Relaxed surfaces of IrTe2 (Pa-3)

Miller indices refer to the conventional cell with roughly a = 6.5 Å. A slab's termination, or an adsorbate's site, needn't be the most stable one. Unless it was free, the lattice is the bulk crystal's, which may come from another functional.

A (100) slab (8 Ir and 16 Te atoms), relaxed in r2SCAN+rVV10:
24
Lattice="6.4758 0 0 0 6.4758 0 0 0 25.7685" pbc="T T F"
Te 2.297 2.253 7.139
Te 0.941 5.491 7.139
Ir 0.077 3.205 8.199
Ir 3.161 6.443 8.199
Te 5.649 0.781 8.711
Te 4.065 4.019 8.711
Te 2.375 0.922 10.447
Te 0.863 4.16 10.447
Ir 0.001 0.072 11.303
Ir 3.237 3.31 11.303
Te 5.654 2.48 12.08
Te 4.059 5.718 12.08
Te 2.417 2.48 13.689
Te 0.821 5.718 13.689
Ir 3.239 0.072 14.466
Ir 6.475 3.31 14.466
Te 5.613 0.922 15.322
Te 4.101 4.16 15.322
Te 2.411 0.781 17.058
Te 0.827 4.019 17.058
Ir 3.315 3.205 17.569
Ir 6.399 6.443 17.569
Te 5.535 2.253 18.63
Te 4.179 5.491 18.63

A (110) slab (12 Ir and 24 Te atoms), relaxed in r2SCAN+rVV10:
36
Lattice="6.4758 0 0 0 9.1581 0 0 0 27.8933" pbc="T T F"
Te 6.153 6.903 7.177
Te 2.46 5.741 8.215
Te 4.225 3.42 8.276
Ir 6.339 9.055 8.54
Ir 0.084 4.608 8.557
Te 1.007 2.203 8.932
Te 3.881 9.156 9.19
Ir 3.227 2.265 10.538
Te 5.567 5.725 10.584
Ir 3.17 6.868 10.58
Te 0.798 8.065 10.613
Te 5.669 2.27 11.6
Te 2.313 4.544 11.567
Te 2.328 1.186 12.77
Ir 6.389 4.566 12.833
Te 4.006 7.999 12.803
Ir 6.401 0.017 12.866
Te 3.984 4.58 13.946
Te 0.746 6.868 13.948
Ir 3.163 2.273 15.027
Te 5.566 1.103 15.123
Te 0.768 3.449 15.09
Ir 3.151 6.882 15.06
Te 2.431 0.02 16.294
Te 5.55 6.903 16.326
Te 4.036 3.383 17.28
Ir 6.408 4.58 17.314
Te 2.329 5.723 17.31
Ir 6.465 0.025 17.356
Te 0.643 2.292 18.703
Te 4.244 0.086 18.961
Ir 3.322 6.84 19.337
Ir 3.101 2.393 19.353
Te 0.988 8.028 19.617
Te 5.698 5.706 19.678
Te 2.915 4.545 20.716

A (201) slab (16 Ir and 32 Te atoms), relaxed in r2SCAN+rVV10:
48
Lattice="6.4758 0 0 0 14.4803 0 0 0 25.2321" pbc="T T F"
Te 5.928 4.731 7.151
Te 0.924 1.139 7.272
Te 1.039 9.47 7.716
Ir 6.425 7.131 7.912
Te 5.475 13.464 7.931
Ir 3.142 0.078 8.076
Te 3.944 7.575 8.449
Te 2.458 4.189 8.546
Ir 0.126 2.955 9.078
Te 2.23 12.449 9.122
Ir 3.2 9.994 9.184
Te 4.123 2.003 9.323
Te 5.639 10.467 9.943
Te 0.829 6.919 10.209
Ir 6.419 13.008 10.426
Ir 3.218 5.833 10.502
Te 0.892 1.054 10.729
Te 5.665 4.696 10.865
Te 3.983 13.363 11.445
Te 2.349 9.789 11.571
Ir 3.276 1.471 11.856
Ir 6.434 8.706 11.933
Te 2.441 3.993 12.25
Te 4.031 7.592 12.305
Te 0.793 12.681 12.927
Te 5.679 1.8 12.982
Ir 3.196 11.567 13.3
Ir 0.038 4.321 13.376
Te 5.587 10.484 13.661
Te 0.745 6.909 13.787
Te 2.427 1.096 14.367
Te 4.13 4.738 14.504
Ir 6.456 14.439 14.73
Ir 3.181 7.264 14.806
Te 4.067 13.353 15.023
Te 2.401 9.805 15.289
Te 0.885 3.789 15.909
Ir 6.438 10.279 16.048
Te 5.468 7.823 16.11
Ir 3.364 2.838 16.154
Te 5.695 1.603 16.686
Te 0.706 12.697 16.783
Ir 6.379 5.714 17.157
Te 2.237 6.808 17.301
Ir 3.187 13.142 17.32
Te 4.277 10.803 17.516
Te 4.162 4.653 17.96
Te 2.69 1.061 18.081
